Relaxed crystal structures

Ge3N4 (P63/m), no spin, relaxed in r2SCAN:
{"group": "P6_3/m", "cell": {"a": 8.043, "c": 3.08}, "sites": [["Ge", "6h", 0.1713, 0.765, 0.25], ["N", "6h", 0.3307, 0.0277, 0.25], ["N", "2c", "1/3", "2/3", 0.25]]}

ZrC (Fm-3m), no spin, relaxed in r2SCAN:
{"group": "Fm-3m", "cell": {"a": 4.711}, "sites": [["Zr", "4a", 0, 0, 0], ["C", "4b", 0.5, 0.5, 0.5]]}
